Crystal record: La2Mn3ZnSi4 (P-4m2)

This crystal was modelled from La2Mn3ZnGe4 (P-4m2; itself a constructed crystal) by replacing Ge by Si.

How was it computed?
The geometry is from PBEsol (VASP, 500 eV cutoff) under symmetry constraints. Single-point runs followed with r2SCAN (GPAW). Values from the machine-learned potential SevenNet-l3i5 follow a separate relaxation.

Computing times, on virtual CPUs of a shared Intel Xeon server
Method | k-points | One run
PBEsol (VASP) | 8×8×3 | not given
r2SCAN (GPAW) | 8×8×3 | 13 min on 8 CPUs
SevenNet-l3i5 | n/a | under 1 s on 1 CPU
PBEsol+DMFT (w2dynamics) | 8×8×4 | not given
One run is the wall time to compute the 10-atom cell from scratch, at fixed geometry with those k-points, plus any analysis of its bands, orbitals and charges, which differs between methods. DMFT's k-points and times are for primitive cells, which can have fewer atoms, and one run covers its bands and all the iterations of its loop.

The formation energy's elemental references include antiferromagnetic fcc Mn. The density of states is a broadened average over interpolated bands, and can be 20% or more from the value at the Fermi level itself. Bulk La2Mn3ZnSi4 was computed with parallel spins. At its relaxed geometry under PBEsol, one antiparallel start ends about 60 meV per magnetic atom higher, and no other order was tried.

Where are the atoms?
The crystal is tetragonal (P-4m2). Its primitive cell in extended XYZ format, in Å:
10
Lattice="4.0357 0 0 0 4.0357 0 0 0 10.4039" pbc="T T T"
Mn 0 0 0
Mn 2.018 2.018 0
Mn 2.018 2.018 5.202
Zn 0 0 5.202
Si 0 2.018 6.607
Si 2.018 0 3.797
Si 0 2.018 9.16
Si 2.018 0 1.244
La 0 2.018 2.551
La 2.018 0 7.853

What does the calculation predict?
Property | PBEsol | SevenNet-l3i5 | r2SCAN
Formation energy (eV/atom) | −0.544 | −0.525 | n/a
Spin moment per atom (μB) | 0.66 | n/a | 0.81
Volume per atom (Å³) | 16.94 | 17.65 | n/a
Bulk modulus (GPa) | n/a | 91 | n/a
Density of states at E_F (states/eV per atom) | 0.68 | n/a | 0.47

It has no band gap in PBEsol, and the states at the Fermi level are mainly Mn d. Dynamical mean-field theory (PBEsol+DMFT in w2dynamics; U = 6 eV and J = 0.76 eV on Mn d; no 4f states) describes the paramagnet at 600 K. Such results depend on U and J. The paramagnet is a bad metal, in which d electrons of Mn scatter too strongly to form quasiparticles, so it has no mass enhancement. It has unscreened d moments of up to 2.8 μB.

What is known of its stability?
At 0 K, SevenNet-l3i5 finds no imaginary vibration in a supercell of 40 atoms.